Relaxed surfaces of Mg3Ni2 (P42/mnm)

Miller indices refer to the conventional cell with roughly a = 7.0 Å, c = 6.5 Å. A slab's termination, or an adsorbate's site, needn't be the most stable one. Unless it was free, the lattice is the bulk crystal's, which may come from another functional.

A (101) slab (36 Mg and 24 Ni atoms), relaxed in r2SCAN:
60
Lattice="7.0651 0 0 0 9.4742 0 0 0 27.087" pbc="T T F"
Mg 6.134 1.447 7.194
Mg 4.464 6.184 7.194
Mg 3.581 3.13 7.635
Mg 7.017 7.867 7.635
Ni 6.063 4.061 7.674
Ni 4.534 8.798 7.674
Mg 2.185 0.549 7.752
Mg 1.348 5.286 7.752
Ni 0.932 2.8 8.43
Ni 2.6 7.537 8.43
Ni 4.415 1.074 9.182
Ni 6.183 5.811 9.182
Mg 0.031 0.528 9.93
Mg 5.668 3.193 9.904
Mg 3.502 5.265 9.93
Mg 4.929 7.93 9.904
Ni 0.85 4.429 10.218
Ni 2.683 9.166 10.218
Mg 2.489 2.375 10.512
Mg 1.044 7.112 10.512
Mg 4.555 0.835 11.865
Mg 6.043 5.572 11.865
Ni 4.393 3.52 12.118
Ni 6.204 8.257 12.118
Mg 0.009 2.615 12.398
Mg 3.524 7.352 12.398
Mg 2.111 4.733 12.548
Mg 1.421 9.47 12.548
Ni 2.659 2.207 13.217
Ni 0.874 6.945 13.217
Ni 6.191 0.404 13.87
Ni 4.406 5.141 13.87
Mg 4.954 2.616 14.539
Mg 5.644 7.353 14.539
Mg 7.056 4.733 14.689
Mg 3.541 9.47 14.689
Ni 2.672 3.828 14.969
Ni 0.861 8.565 14.969
Mg 1.022 1.776 15.222
Mg 2.51 6.513 15.222
Mg 6.021 0.236 16.575
Mg 4.576 4.973 16.575
Ni 6.215 2.919 16.869
Ni 4.382 7.656 16.869
Mg 3.563 2.083 17.157
Mg 1.397 4.155 17.183
Mg 7.034 6.82 17.157
Mg 2.136 8.892 17.183
Ni 0.883 1.538 17.905
Ni 2.65 6.275 17.905
Ni 6.133 4.548 18.657
Ni 4.465 9.285 18.657
Mg 5.717 2.062 19.335
Mg 4.88 6.799 19.335
Ni 1.002 3.287 19.413
Ni 2.531 8.024 19.413
Mg 3.484 4.218 19.452
Mg 0.048 8.956 19.452
Mg 2.601 1.164 19.893
Mg 0.931 5.901 19.893

A (100) slab (24 Mg and 16 Ni atoms), relaxed in r2SCAN with the first 15 atoms held:
40
Lattice="6.3123 0 0 0 7.0651 0 0 0 27.5876" pbc="T T F"
Ni 1.953 4.395 11.555
Ni 4.359 4.395 11.555
Mg 0 2.516 11.709
Mg 3.156 2.11 12.115
Mg 0 5.642 12.802
Mg 3.156 6.049 13.209
Ni 1.203 0.863 13.362
Ni 5.109 0.863 13.362
Mg 1.578 3.533 14.225
Mg 4.734 3.533 14.225
Ni 1.203 6.202 15.088
Ni 5.109 6.202 15.088
Mg 3.156 1.017 15.242
Mg 0 1.423 15.648
Mg 3.156 4.955 16.335
Mg 1.554 3.876 7.289
Mg 4.758 3.876 7.289
Mg 3.156 0.947 8.132
Ni 1.159 6.26 8.254
Ni 5.153 6.26 8.254
Mg 0 1.51 8.45
Mg 3.156 5.041 9.376
Ni 1.957 2.685 9.753
Ni 4.355 2.685 9.753
Mg 0 4.576 9.787
Mg 1.554 0.061 10.7
Mg 4.758 0.061 10.7
Mg 0 4.512 16.721
Ni 1.968 2.644 16.977
Ni 4.344 2.644 16.977
Mg 1.579 7.064 17.741
Mg 4.733 7.064 17.741
Ni 1.951 4.442 18.552
Ni 4.361 4.442 18.552
Mg 0 2.52 18.851
Mg 3.156 2.241 19.453
Mg 0 5.397 19.94
Ni 1.161 0.584 20.113
Ni 5.152 0.584 20.113
Mg 3.156 6.016 20.243

A (310) slab (60 Mg and 40 Ni atoms), relaxed in r2SCAN:
100
Lattice="6.3123 0 0 0 22.3418 0 0 0 24.6222" pbc="T T F"
Mg 3.156 20.463 7.229
Ni 1.996 5.655 7.406
Ni 4.316 5.655 7.406
Mg 3.156 16.653 7.613
Mg 0 17.329 7.643
Mg 0 7.397 7.654
Mg 0 3.955 7.791
Mg 0 20.441 7.769
Mg 1.593 0.86 7.853
Mg 4.72 0.86 7.853
Ni 1.156 9.879 7.913
Ni 5.156 9.879 7.913
Mg 1.519 12.49 7.856
Mg 4.793 12.49 7.856
Mg 3.156 7.924 7.989
Ni 1.159 15.075 8.248
Ni 5.153 15.075 8.248
Mg 3.156 3.509 8.252
Ni 1.931 18.728 8.635
Ni 4.382 18.728 8.635
Ni 1.947 21.016 9.473
Ni 4.365 21.016 9.473
Mg 3.156 10.41 9.573
Mg 3.156 14.214 9.682
Ni 1.199 2.689 9.785
Ni 5.114 2.689 9.785
Mg 1.587 5.69 9.835
Mg 4.725 5.69 9.835
Ni 1.217 8.488 9.795
Ni 5.096 8.488 9.795
Mg 0 10.86 9.953
Mg 0 0.32 10.238
Mg 0 14 10.252
Mg 1.559 16.666 10.335
Mg 4.754 16.666 10.335
Mg 0 19.36 10.418
Mg 3.156 0.849 10.459
Mg 3.156 19.126 10.921
Ni 1.95 12.294 10.952
Ni 4.362 12.294 10.952
Mg 3.156 7.678 11.352
Mg 3.156 3.526 11.541
Mg 0 4.037 11.765
Mg 0 7.417 11.855
Ni 1.207 1.726 12.081
Ni 5.105 1.726 12.081
Ni 1.952 14.468 12.052
Ni 4.36 14.468 12.052
Mg 1.614 10.054 12.311
Mg 4.699 10.054 12.311
Mg 1.585 21.225 12.311
Mg 4.727 21.225 12.311
Ni 1.207 18.382 12.541
Ni 5.105 18.382 12.541
Ni 1.952 5.64 12.57
Ni 4.36 5.64 12.57
Mg 0 12.69 12.767
Mg 0 16.071 12.857
Mg 3.156 16.582 13.081
Mg 3.156 12.43 13.271
Mg 3.156 0.982 13.702
Ni 1.95 7.813 13.67
Ni 4.362 7.813 13.67
Mg 0 0.748 14.205
Mg 3.156 19.259 14.163
Mg 1.559 3.442 14.287
Mg 4.754 3.442 14.287
Mg 0 6.108 14.37
Mg 0 19.787 14.384
Mg 0 9.248 14.669
Ni 1.217 11.62 14.828
Ni 5.096 11.62 14.828
Mg 1.587 14.418 14.788
Mg 4.725 14.418 14.788
Ni 1.199 17.418 14.837
Ni 5.114 17.418 14.837
Mg 3.156 5.893 14.94
Mg 3.156 9.697 15.049
Ni 1.947 21.433 15.15
Ni 4.365 21.433 15.15
Ni 1.931 1.38 15.987
Ni 4.382 1.38 15.987
Ni 1.159 5.033 16.374
Ni 5.153 5.033 16.374
Mg 3.156 16.599 16.37
Mg 3.156 12.184 16.633
Ni 1.156 10.229 16.709
Ni 5.156 10.229 16.709
Mg 1.519 7.618 16.766
Mg 4.793 7.618 16.766
Mg 0 16.152 16.831
Mg 1.593 19.248 16.769
Mg 4.72 19.248 16.769
Mg 0 22.008 16.853
Mg 0 2.779 16.979
Mg 3.156 3.454 17.009
Mg 0 12.711 16.968
Ni 1.996 14.453 17.216
Ni 4.316 14.453 17.216
Mg 3.156 21.986 17.393

A (111) slab (36 Mg and 24 Ni atoms), relaxed in r2SCAN:
60
Lattice="9.4742 0 0 4.2056 8.4896 0 0 0 26.0721" pbc="T T F"
Mg 8.354 7.484 7.207
Mg 13.26 8.213 7.585
Ni 10.904 6.907 7.69
Mg 6.393 1.025 8.126
Mg 3.696 5.273 8.103
Mg 3.358 2.023 8.21
Ni 6.301 8.295 8.56
Ni 10.214 1.71 8.728
Ni 9.269 5.802 8.951
Mg 8.148 3.345 9.054
Mg 6.572 5.785 9.1
Ni 5.351 3.353 9.287
Mg 11.03 3.94 9.889
Ni 4.585 7.327 9.905
Ni 8.47 0.88 9.97
Mg 11.359 7.048 10.065
Mg 8.463 8.153 10.095
Ni 3.771 2.372 10.808
Mg 1.614 0.959 10.871
Mg 4.185 4.987 11.038
Mg 6.28 1.592 11.084
Ni 6.725 4.175 11.18
Mg 8.967 5.538 11.472
Mg 8.955 2.625 12.024
Mg 6.334 6.831 12.057
Ni 11.462 5.657 12.32
Ni 10.17 7.763 12.298
Mg 12.881 8.001 12.289
Ni 5.085 3.218 12.671
Mg 2.391 3.173 13.014
Mg 3.94 0.756 13.058
Ni 1.247 0.711 13.401
Mg 7.13 4.418 13.783
Ni 9.841 4.656 13.774
Ni 8.549 6.762 13.753
Mg 6.85 1.304 14.048
Mg 4.203 5.588 14.015
Mg 11.044 6.881 14.601
Ni 13.287 8.243 14.892
Mg 9.525 2.338 14.988
Mg 6.352 7.431 15.034
Mg 4.717 2.971 15.201
Ni 2.561 1.557 15.264
Mg 11.549 4.266 15.977
Mg 8.652 5.371 16.007
Ni 7.335 3.05 16.103
Ni 5.953 5.092 16.167
Mg 8.981 8.479 16.183
Ni 0.981 0.576 16.785
Mg 7.658 0.585 17.018
Mg 3.965 6.634 16.972
Ni 10.743 6.617 17.121
Ni 5.592 2.22 17.345
Ni 4.236 4.123 17.512
Mg 2.974 1.906 17.862
Mg 9.412 2.905 17.946
Mg 6.841 7.146 17.969
Ni 9.108 5.512 18.382
Mg 6.751 4.206 18.487
Mg 11.657 4.934 18.865
